Relaxed structures: Pbam PbZrO3(001) on I-42d CuAlTe2(001)

1 cell of PbZrO3(001) on 2 of CuAlTe2(001), with [100] along [100]; the film is strained by +2.3% and +1.9% in the plane and −1.2% along its normal. The learned potential PET-MAD placed the film on the substrate, for up to three pairs of terminations. DFT then relaxed up to 6 Å on each side of the interface, with the rest of the substrate held and the rest of the film rigid, and the same atoms of each slab alone.

The strained slab of Pbam PbZrO3(001) alone (72 O, 24 Pb and 24 Zr atoms), relaxed in r2SCAN+rVV10:
120
Lattice="6.0173 0 0 0 12.0345 0 0 0 35.84" pbc="T T F"
O 2.337 1.458 6.685
O 5.344 7.477 6.683
O 5.349 1.464 6.786
O 2.338 7.481 6.786
Zr 3.852 0.109 7.043
Zr 0.831 2.83 7.048
Zr 3.83 6.118 7.046
Zr 0.834 8.838 7.045
O 2.415 4.459 7.215
O 5.422 4.478 7.224
O 2.266 10.493 7.224
O 5.274 10.479 7.216
Pb 3.677 3.219 8.821
Pb 0.651 5.732 8.829
Pb 3.997 9.237 8.804
Pb 1.005 11.749 8.807
O 3.665 0.28 8.955
O 1.016 2.642 8.957
O 4.023 6.296 8.957
O 0.652 8.657 8.955
O 2.472 4.396 10.691
O 5.482 4.545 10.687
O 5.209 10.412 10.693
O 2.2 10.564 10.689
Zr 0.749 2.937 11.008
Zr 3.75 6.008 11.009
Zr 0.912 8.96 11.004
Zr 3.928 12.021 11.006
O 5.346 1.463 11.22
O 2.33 7.478 11.22
O 2.338 1.463 11.353
O 5.341 7.481 11.353
Pb 3.479 2.931 13.011
O 1.015 3.325 13.011
O 4.022 5.616 13.011
Pb 0.469 6.009 13.013
Pb 4.204 8.956 13.01
O 0.648 9.338 13.011
O 3.659 11.637 13.011
Pb 1.195 12.022 13.01
O 2.336 1.461 14.669
O 5.341 7.481 14.671
O 5.343 1.465 14.864
O 2.33 7.474 14.862
Zr 0.742 2.949 15.032
Zr 3.749 5.993 15.031
Zr 0.921 8.966 15.032
Zr 3.931 12.01 15.032
O 2.504 4.364 15.282
O 5.513 4.577 15.282
O 5.179 10.383 15.28
O 2.17 10.593 15.281
O 3.534 0.278 17.057
O 1.139 2.643 17.057
Pb 3.526 3.066 17.058
Pb 0.516 5.877 17.054
O 4.146 6.297 17.056
O 0.525 8.664 17.056
Pb 4.156 9.081 17.056
Pb 1.15 11.895 17.057
O 2.506 4.363 18.831
O 5.513 4.577 18.829
O 5.175 10.38 18.833
O 2.166 10.596 18.834
Zr 0.742 2.949 19.081
Zr 3.751 5.993 19.081
Zr 0.921 8.964 19.081
Zr 3.931 12.011 19.081
O 2.332 7.475 19.248
O 5.345 1.463 19.251
O 2.338 1.463 19.443
O 5.341 7.481 19.443
Pb 3.479 2.931 21.102
O 1.015 3.325 21.102
O 4.022 5.616 21.102
Pb 0.469 6.009 21.103
Pb 4.204 8.956 21.1
O 0.648 9.338 21.102
O 3.659 11.637 21.101
Pb 1.195 12.022 21.101
O 2.336 1.461 22.76
O 5.341 7.481 22.761
O 5.343 1.465 22.954
O 2.33 7.474 22.952
Zr 0.742 2.949 23.122
Zr 3.749 5.993 23.121
Zr 0.921 8.966 23.122
Zr 3.931 12.01 23.122
O 2.504 4.364 23.372
O 5.513 4.577 23.372
O 5.179 10.383 23.37
O 2.17 10.593 23.371
Pb 3.506 3.093 25.136
Pb 0.494 5.852 25.135
Pb 4.173 9.115 25.138
Pb 1.169 11.867 25.138
O 3.527 0.184 25.157
O 1.151 2.735 25.157
O 4.156 6.2 25.156
O 0.515 8.754 25.156
O 2.707 4.26 27.023
O 5.716 4.677 27.021
O 4.977 10.281 27.021
O 1.97 10.69 27.02
Zr 3.891 0.056 27.225
Zr 0.778 2.869 27.223
Zr 3.786 6.072 27.223
Zr 0.883 8.885 27.224
O 5.339 1.467 27.362
O 2.331 7.474 27.359
O 2.333 1.457 27.478
O 5.341 7.479 27.478
Pb 3.369 3.262 29.127
Pb 0.36 5.679 29.125
Pb 4.311 9.279 29.127
Pb 1.304 11.695 29.129
O 1.097 3.467 29.16
O 4.107 5.473 29.16
O 0.566 9.488 29.161
O 3.573 11.488 29.162

The interface (14 Al, 14 Cu, 72 O, 24 Pb, 28 Te and 24 Zr atoms), relaxed in r2SCAN+rVV10:
176
Lattice="6.0173 0 0 0 12.0345 0 0 0 60.48" pbc="T T F"
Te 4.414 4.869 7.085
Te 4.414 10.886 7.085
Cu 3.63 3.642 9.083
Cu 3.63 9.66 9.083
Al 5.474 5.573 9.178
Al 5.474 11.591 9.178
Te 4.419 1.603 10.446
Te 1.518 4.511 10.404
Te 4.419 7.62 10.446
Te 1.518 10.528 10.404
Cu 2.993 6.016 11.903
Cu 2.993 12.033 11.903
Al 0.026 3.001 11.951
Al 0.026 9.018 11.951
Te 1.504 1.451 13.433
Te 4.513 4.566 13.433
Te 1.504 7.468 13.433
Te 4.513 10.584 13.433
Cu 0 0 14.928
Al 3.009 3.009 14.928
Cu 0 6.017 14.928
Al 3.009 9.026 14.928
Te 4.566 1.504 16.423
Te 1.451 4.513 16.423
Te 4.566 7.522 16.423
Te 1.451 10.53 16.423
Al 3.009 0 17.918
Cu 0 3.009 17.918
Al 3.009 6.017 17.918
Cu 0 9.026 17.918
Te 1.504 1.558 19.413
Te 4.513 4.459 19.413
Te 1.504 7.575 19.413
Te 4.513 10.477 19.413
Al 0 0 20.908
Cu 3.009 3.009 20.908
Al 0 6.017 20.908
Cu 3.009 9.026 20.908
Te 4.459 1.504 22.403
Te 1.558 4.513 22.403
Te 4.459 7.522 22.403
Te 1.558 10.53 22.403
Al 0.009 2.972 23.892
Cu 3.03 6.016 23.919
Al 0.005 8.996 23.891
Cu 3.035 12.032 23.926
Te 1.54 1.484 25.432
Te 4.618 4.604 25.392
Te 1.543 7.511 25.422
Te 4.626 10.625 25.407
Al 2.523 3.608 26.626
Al 2.539 9.612 26.647
Cu 0.655 5.426 26.69
Cu 0.666 11.434 26.728
Te 1.806 4.652 28.773
Te 1.838 10.653 28.798
O 5.175 1.46 30.857
O 5.186 7.37 30.856
O 2.169 1.381 30.976
O 2.18 7.513 31.008
Zr 3.78 0.048 31.227
Zr 0.712 2.743 31.224
Zr 3.61 6.099 31.241
Zr 0.529 8.808 31.213
O 5.139 10.43 31.329
O 2.166 4.44 31.494
O 5.163 4.43 31.492
O 2.153 10.465 31.545
Pb 3.831 3.16 33.019
Pb 0.48 5.69 33.026
Pb 3.454 9.147 33.029
O 3.678 0.251 33.15
O 0.632 8.636 33.145
Pb 0.867 11.73 33.107
O 0.579 2.566 33.154
O 3.757 6.306 33.161
O 5.169 4.429 34.769
O 2.164 10.449 34.753
O 2.163 4.427 34.958
O 5.182 10.455 35.002
Zr 0.725 2.919 35.194
Zr 3.595 5.935 35.199
Zr 0.574 8.924 35.201
Zr 3.753 11.958 35.203
O 2.031 1.333 35.457
O 5.051 1.493 35.499
O 5.286 7.367 35.504
O 2.282 7.516 35.464
Pb 0.973 0.013 37.206
Pb 3.984 2.826 37.206
O 0.35 3.244 37.207
O 3.973 5.61 37.207
Pb 0.342 6.032 37.207
Pb 3.35 8.843 37.204
O 0.963 9.263 37.206
O 3.359 11.63 37.206
O 1.992 1.311 38.983
O 5 1.527 38.984
O 5.34 7.329 38.981
O 2.33 7.544 38.979
Zr 0.748 2.943 39.231
Zr 3.576 5.915 39.231
Zr 0.568 8.959 39.231
Zr 3.755 11.93 39.231
O 2.162 4.429 39.401
O 5.166 10.441 39.398
O 5.172 4.429 39.593
O 2.158 10.447 39.593
O 3.483 0.27 41.251
O 0.476 2.568 41.251
Pb 4.029 2.953 41.25
Pb 0.295 5.897 41.252
O 3.849 6.291 41.252
O 0.839 8.582 41.251
Pb 3.303 8.976 41.253
Pb 1.021 11.922 41.25
O 5.17 4.427 42.91
O 2.158 10.448 42.911
O 2.16 4.431 43.104
O 5.164 10.44 43.102
Zr 0.748 2.941 43.272
Zr 3.576 5.915 43.272
Zr 0.566 8.959 43.271
Zr 3.756 11.932 43.272
O 1.996 1.315 43.52
O 5.004 1.524 43.521
O 5.338 7.33 43.522
O 2.33 7.544 43.522
Pb 0.973 0.013 45.296
Pb 3.984 2.826 45.297
O 0.35 3.244 45.297
O 3.973 5.61 45.297
Pb 0.342 6.032 45.298
Pb 3.35 8.843 45.294
O 0.963 9.263 45.296
O 3.359 11.63 45.296
O 1.992 1.311 47.073
O 5 1.527 47.074
O 5.34 7.329 47.071
O 2.33 7.544 47.07
Zr 0.748 2.943 47.321
Zr 3.576 5.915 47.321
Zr 0.568 8.959 47.321
Zr 3.755 11.93 47.321
O 2.162 4.429 47.491
O 5.166 10.441 47.488
O 5.172 4.429 47.683
O 2.158 10.447 47.683
O 3.497 0.261 49.348
O 0.491 2.574 49.347
Pb 4.053 2.966 49.324
Pb 0.267 5.896 49.337
O 3.838 6.286 49.347
O 0.827 8.583 49.347
Pb 3.273 8.984 49.336
Pb 1.044 11.919 49.325
O 5.158 4.417 50.889
O 2.145 10.451 50.889
O 2.156 4.435 51.332
O 5.154 10.429 51.333
Zr 0.729 2.914 51.392
Zr 3.591 5.945 51.392
Zr 0.579 8.931 51.391
Zr 3.735 11.962 51.393
O 1.901 1.229 51.643
O 4.912 1.605 51.648
O 5.45 7.225 51.639
O 2.44 7.644 51.64
O 0.217 3.461 53.321
O 4.1 5.413 53.323
O 1.093 9.462 53.321
O 3.222 11.416 53.32
Pb 4.039 3.077 53.371
Pb 0.279 5.79 53.394
Pb 3.289 9.085 53.387
Pb 1.026 11.796 53.373

The strained slab of Pbam PbZrO3(001) alone (72 O, 24 Pb and 24 Zr atoms), relaxed in r2SCAN+rVV10:
120
Lattice="6.0173 0 0 0 12.0345 0 0 0 35.84" pbc="T T F"
O 5.21 7.41 6.659
O 2.203 7.461 6.66
O 2.198 1.362 6.859
O 5.207 1.47 6.859
O 2.341 4.351 6.889
O 5.351 10.517 6.889
Zr 0.759 3.009 6.983
Zr 3.651 6.108 6.976
Zr 0.641 8.761 6.976
Zr 3.771 11.87 6.983
O 5.225 4.408 7.056
O 2.227 10.454 7.074
Pb 3.793 2.938 8.304
Pb 0.785 11.941 8.303
O 3.764 0.017 8.9
O 0.747 2.816 8.899
O 3.787 6.206 8.914
O 0.779 8.66 8.914
Pb 3.352 9.066 9.146
Pb 0.349 5.826 9.18
O 5.17 4.444 10.649
O 2.165 10.424 10.644
O 2.042 4.525 10.873
O 5.057 10.35 10.877
Zr 0.688 2.889 10.97
Zr 3.564 5.835 10.98
Zr 0.559 9.04 10.979
Zr 3.699 11.983 10.971
O 5.443 7.276 11.119
O 2.427 7.588 11.127
O 2.068 1.364 11.251
O 5.077 1.472 11.254
Pb 0.977 0.012 12.991
Pb 3.988 2.825 12.991
O 0.355 3.243 12.991
O 3.977 5.609 12.991
Pb 0.347 6.031 12.992
Pb 3.354 8.842 12.989
O 0.967 9.262 12.99
O 3.363 11.629 12.99
O 1.996 1.31 14.768
O 5.004 1.526 14.769
O 5.344 7.328 14.766
O 2.334 7.543 14.764
Zr 0.752 2.942 15.015
Zr 3.58 5.914 15.016
Zr 0.572 8.958 15.015
Zr 3.759 11.929 15.015
O 2.166 4.428 15.185
O 5.17 10.441 15.182
O 5.176 4.428 15.377
O 2.162 10.446 15.377
O 3.487 0.269 17.036
O 0.48 2.567 17.036
Pb 4.033 2.952 17.035
Pb 0.3 5.896 17.036
O 3.853 6.29 17.036
O 0.843 8.581 17.036
Pb 3.307 8.975 17.038
Pb 1.025 11.921 17.035
O 5.174 4.426 18.694
O 2.162 10.447 18.695
O 2.164 4.43 18.889
O 5.168 10.439 18.886
Zr 0.752 2.94 19.056
Zr 3.58 5.914 19.056
Zr 0.57 8.958 19.055
Zr 3.76 11.931 19.056
O 2 1.314 19.304
O 5.008 1.523 19.305
O 5.342 7.329 19.306
O 2.334 7.543 19.306
Pb 0.977 0.012 21.081
Pb 3.988 2.825 21.081
O 0.355 3.243 21.081
O 3.977 5.609 21.081
Pb 0.347 6.031 21.082
Pb 3.354 8.842 21.079
O 0.967 9.262 21.081
O 3.363 11.629 21.08
O 1.996 1.31 22.858
O 5.004 1.526 22.859
O 5.344 7.328 22.856
O 2.334 7.543 22.854
Zr 0.752 2.942 23.105
Zr 3.58 5.914 23.106
Zr 0.572 8.958 23.106
Zr 3.759 11.929 23.106
O 2.166 4.428 23.275
O 5.17 10.441 23.272
O 5.176 4.428 23.467
O 2.162 10.446 23.468
O 3.501 0.26 25.132
O 0.495 2.573 25.132
Pb 4.057 2.965 25.108
Pb 0.271 5.895 25.121
O 3.842 6.285 25.131
O 0.831 8.582 25.131
Pb 3.277 8.983 25.12
Pb 1.048 11.918 25.109
O 5.162 4.416 26.673
O 2.149 10.45 26.674
O 2.16 4.434 27.116
O 5.158 10.428 27.118
Zr 0.733 2.913 27.177
Zr 3.595 5.944 27.176
Zr 0.583 8.93 27.175
Zr 3.739 11.961 27.177
O 1.905 1.228 27.428
O 4.916 1.604 27.433
O 5.454 7.224 27.424
O 2.445 7.643 27.424
O 0.221 3.46 29.105
O 4.104 5.412 29.107
O 1.097 9.461 29.106
O 3.226 11.415 29.104
Pb 4.043 3.076 29.155
Pb 0.283 5.789 29.178
Pb 3.293 9.084 29.172
Pb 1.031 11.795 29.157

The interface (14 Al, 14 Cu, 72 O, 24 Pb, 28 Te and 24 Zr atoms), relaxed in r2SCAN+rVV10:
176
Lattice="6.0173 0 0 0 12.0345 0 0 0 60.48" pbc="T T F"
Te 4.414 4.869 6.803
Te 4.414 10.886 6.803
Cu 3.63 3.642 8.801
Cu 3.63 9.66 8.801
Al 5.474 5.573 8.896
Al 5.474 11.591 8.896
Te 1.518 4.511 10.122
Te 1.518 10.528 10.122
Te 4.419 1.603 10.164
Te 4.419 7.62 10.164
Cu 2.993 6.016 11.621
Cu 2.993 12.033 11.621
Al 0.026 3.001 11.669
Al 0.026 9.018 11.669
Te 1.504 1.451 13.151
Te 4.513 4.566 13.151
Te 1.504 7.468 13.151
Te 4.513 10.584 13.151
Cu 0 0 14.646
Al 3.009 3.009 14.646
Cu 0 6.017 14.646
Al 3.009 9.026 14.646
Te 4.566 1.504 16.141
Te 1.451 4.513 16.141
Te 4.566 7.522 16.141
Te 1.451 10.53 16.141
Al 3.009 0 17.636
Cu 0 3.009 17.636
Al 3.009 6.017 17.636
Cu 0 9.026 17.636
Te 1.504 1.558 19.131
Te 4.513 4.459 19.131
Te 1.504 7.575 19.131
Te 4.513 10.477 19.131
Al 0 0 20.626
Cu 3.009 3.009 20.626
Al 0 6.017 20.626
Cu 3.009 9.026 20.626
Te 4.459 1.504 22.121
Te 1.558 4.513 22.121
Te 4.459 7.522 22.121
Te 1.558 10.53 22.121
Cu 3.026 0.007 23.649
Al 0.005 2.976 23.608
Cu 3.022 6.027 23.648
Al 0.007 8.994 23.605
Te 4.604 4.596 25.117
Te 4.617 10.615 25.119
Te 1.523 1.487 25.161
Te 1.535 7.521 25.161
Al 2.516 3.597 26.383
Cu 0.615 5.431 26.44
Al 2.539 9.621 26.403
Cu 0.611 11.436 26.479
Te 1.829 4.712 28.493
Te 1.867 10.749 28.515
Pb 1.297 2.02 31.234
Pb 4.328 5.355 31.238
Pb 5.003 11.363 31.233
O 5.107 1.652 31.264
O 2.092 5.675 31.279
O 4.206 7.672 31.266
Pb 1.993 8.023 31.252
O 1.212 11.705 31.269
O 0.418 3.466 32.965
O 3.432 3.878 32.975
O 2.887 9.492 32.965
O 5.893 9.89 32.966
O 3.166 0.655 33.235
Zr 4.588 2.183 33.185
Zr 1.576 5.159 33.2
O 0.127 6.665 33.23
Zr 4.726 8.203 33.186
Zr 1.723 11.182 33.196
O 0.151 0.659 33.662
O 3.14 6.684 33.663
O 4.844 2.511 35.234
O 1.831 4.822 35.24
Pb 4.264 5.208 35.248
O 4.474 8.529 35.234
O 1.472 10.844 35.237
Pb 5.052 11.228 35.249
Pb 1.254 2.13 35.257
Pb 2.046 8.152 35.26
O 0.146 0.66 36.898
O 3.151 6.681 36.899
O 3.153 0.664 37.093
O 0.14 6.674 37.09
Zr 4.569 2.148 37.26
Zr 1.559 5.192 37.259
Zr 4.749 8.166 37.26
Zr 1.741 11.209 37.26
O 0.314 3.563 37.51
O 3.323 3.777 37.51
O 2.989 9.582 37.508
O 5.997 9.792 37.509
O 4.966 1.843 39.285
Pb 1.336 2.265 39.286
Pb 4.343 5.076 39.283
O 1.957 5.496 39.284
O 4.352 7.863 39.284
Pb 1.966 8.281 39.284
Pb 4.977 11.094 39.285
O 1.344 11.511 39.285
O 0.316 3.562 41.06
O 3.323 3.777 41.058
O 2.985 9.579 41.062
O 5.993 9.795 41.063
Zr 4.569 2.148 41.31
Zr 1.561 5.192 41.31
Zr 4.748 8.164 41.309
Zr 1.741 11.21 41.309
O 3.155 0.662 41.479
O 0.142 6.675 41.476
O 0.148 0.662 41.671
O 3.151 6.68 41.671
Pb 1.289 2.13 43.33
O 4.842 2.524 43.33
O 1.832 4.815 43.33
Pb 4.296 5.209 43.332
Pb 2.014 8.155 43.329
O 4.476 8.537 43.33
O 1.469 10.836 43.33
Pb 5.022 11.221 43.329
O 0.146 0.66 44.988
O 3.151 6.681 44.989
O 3.153 0.664 45.183
O 0.14 6.674 45.18
Zr 1.559 5.192 45.35
Zr 4.569 2.148 45.35
Zr 4.749 8.166 45.35
Zr 1.741 11.209 45.35
O 0.314 3.563 45.6
O 3.323 3.777 45.6
O 2.989 9.582 45.598
O 5.997 9.792 45.599
O 4.966 1.843 47.375
Pb 1.336 2.265 47.376
Pb 4.343 5.076 47.373
O 1.957 5.496 47.375
O 4.352 7.863 47.374
Pb 1.966 8.281 47.375
Pb 4.977 11.094 47.375
O 1.344 11.511 47.376
O 0.316 3.562 49.15
O 3.323 3.777 49.148
O 2.985 9.579 49.152
O 5.993 9.795 49.153
Zr 4.574 2.165 49.389
Zr 1.564 5.184 49.39
Zr 4.742 8.178 49.39
Zr 1.737 11.202 49.391
O 3.162 0.658 49.519
O 0.144 6.679 49.518
O 0.15 0.659 49.85
O 3.15 6.682 49.85
O 4.655 2.43 51.453
O 1.641 4.896 51.451
O 4.662 8.457 51.453
O 1.658 10.909 51.452
Pb 1.367 1.984 51.622
Pb 4.379 5.37 51.618
Pb 1.933 7.999 51.596
Pb 4.94 11.392 51.587
O 0.148 0.656 53.111
O 3.147 6.678 53.112
O 3.148 0.665 53.39
Zr 4.503 2.294 53.372
Zr 1.495 5.049 53.368
O 0.133 6.668 53.386
Zr 4.808 8.32 53.372
Zr 1.799 11.06 53.369
O 0.138 3.584 53.63
O 3.145 3.751 53.631
O 3.166 9.608 53.641
O 0.16 9.761 53.644

The strained slab of Pbam PbZrO3(001) alone (72 O, 24 Pb and 24 Zr atoms), relaxed in r2SCAN+rVV10:
120
Lattice="6.0173 0 0 0 12.0345 0 0 0 35.84" pbc="T T F"
Pb 1.29 2.007 6.737
Pb 4.3 5.342 6.74
Pb 2.005 8.019 6.746
Pb 5.015 11.363 6.747
O 5.101 1.654 6.771
O 2.093 5.694 6.772
O 4.211 7.665 6.772
O 1.204 11.718 6.772
O 0.433 3.457 8.466
O 3.441 3.888 8.466
O 2.875 9.485 8.464
O 5.885 9.895 8.463
O 3.151 0.669 8.729
Zr 4.589 2.183 8.692
Zr 1.579 5.165 8.692
O 0.137 6.674 8.728
Zr 4.725 8.2 8.691
Zr 1.718 11.183 8.691
O 0.139 0.66 9.169
O 3.145 6.686 9.168
O 4.841 2.518 10.738
O 1.83 4.827 10.738
O 4.475 8.531 10.737
O 1.468 10.849 10.738
Pb 1.255 2.138 10.76
Pb 4.262 5.211 10.761
Pb 2.044 8.156 10.763
Pb 5.053 11.229 10.764
O 0.145 0.664 12.402
O 3.15 6.685 12.403
O 3.152 0.668 12.596
O 0.139 6.677 12.594
Zr 4.568 2.152 12.764
Zr 1.558 5.196 12.763
Zr 4.748 8.169 12.764
Zr 1.74 11.213 12.764
O 0.313 3.567 13.014
O 3.322 3.78 13.014
O 2.988 9.586 13.012
O 5.996 9.796 13.013
O 4.965 1.847 14.789
Pb 1.335 2.269 14.79
Pb 4.342 5.08 14.786
O 1.956 5.5 14.788
O 4.351 7.867 14.788
Pb 1.965 8.284 14.788
Pb 4.976 11.098 14.789
O 1.343 11.515 14.789
O 0.315 3.566 16.564
O 3.322 3.78 16.562
O 2.984 9.583 16.565
O 5.992 9.799 16.566
Zr 4.568 2.152 16.813
Zr 1.56 5.196 16.813
Zr 4.747 8.167 16.813
Zr 1.74 11.214 16.813
O 3.154 0.666 16.983
O 0.141 6.678 16.98
O 0.147 0.666 17.175
O 3.15 6.684 17.175
Pb 1.288 2.134 18.834
O 4.841 2.528 18.834
O 1.831 4.819 18.834
Pb 4.295 5.213 18.835
Pb 2.013 8.159 18.832
O 4.475 8.541 18.834
O 1.468 10.84 18.833
Pb 5.021 11.225 18.833
O 0.145 0.664 20.492
O 3.15 6.685 20.493
O 3.152 0.668 20.686
O 0.139 6.677 20.684
Zr 4.568 2.152 20.854
Zr 1.558 5.196 20.853
Zr 4.748 8.169 20.854
Zr 1.74 11.213 20.854
O 0.313 3.567 21.104
O 3.322 3.78 21.104
O 2.988 9.586 21.102
O 5.996 9.796 21.103
O 4.965 1.847 22.879
Pb 1.335 2.269 22.88
Pb 4.342 5.08 22.877
O 1.956 5.5 22.878
O 4.351 7.867 22.878
Pb 1.965 8.284 22.878
Pb 4.976 11.098 22.879
O 1.343 11.515 22.879
O 0.315 3.566 24.654
O 3.322 3.78 24.652
O 2.984 9.583 24.655
O 5.992 9.799 24.657
Zr 4.573 2.169 24.893
Zr 1.563 5.188 24.894
Zr 4.741 8.182 24.894
Zr 1.736 11.206 24.894
O 3.161 0.662 25.023
O 0.143 6.683 25.022
O 0.149 0.662 25.354
O 3.149 6.685 25.354
O 4.654 2.434 26.957
O 1.64 4.9 26.955
O 4.661 8.46 26.956
O 1.657 10.913 26.955
Pb 1.366 1.988 27.125
Pb 4.378 5.374 27.121
Pb 1.932 8.002 27.1
Pb 4.939 11.396 27.091
O 0.147 0.66 28.615
O 3.146 6.682 28.616
O 3.147 0.669 28.894
Zr 4.502 2.297 28.876
Zr 1.494 5.053 28.871
O 0.132 6.672 28.889
Zr 4.807 8.324 28.876
Zr 1.798 11.064 28.873
O 0.137 3.587 29.134
O 3.144 3.755 29.134
O 3.165 9.612 29.145
O 0.159 9.764 29.148
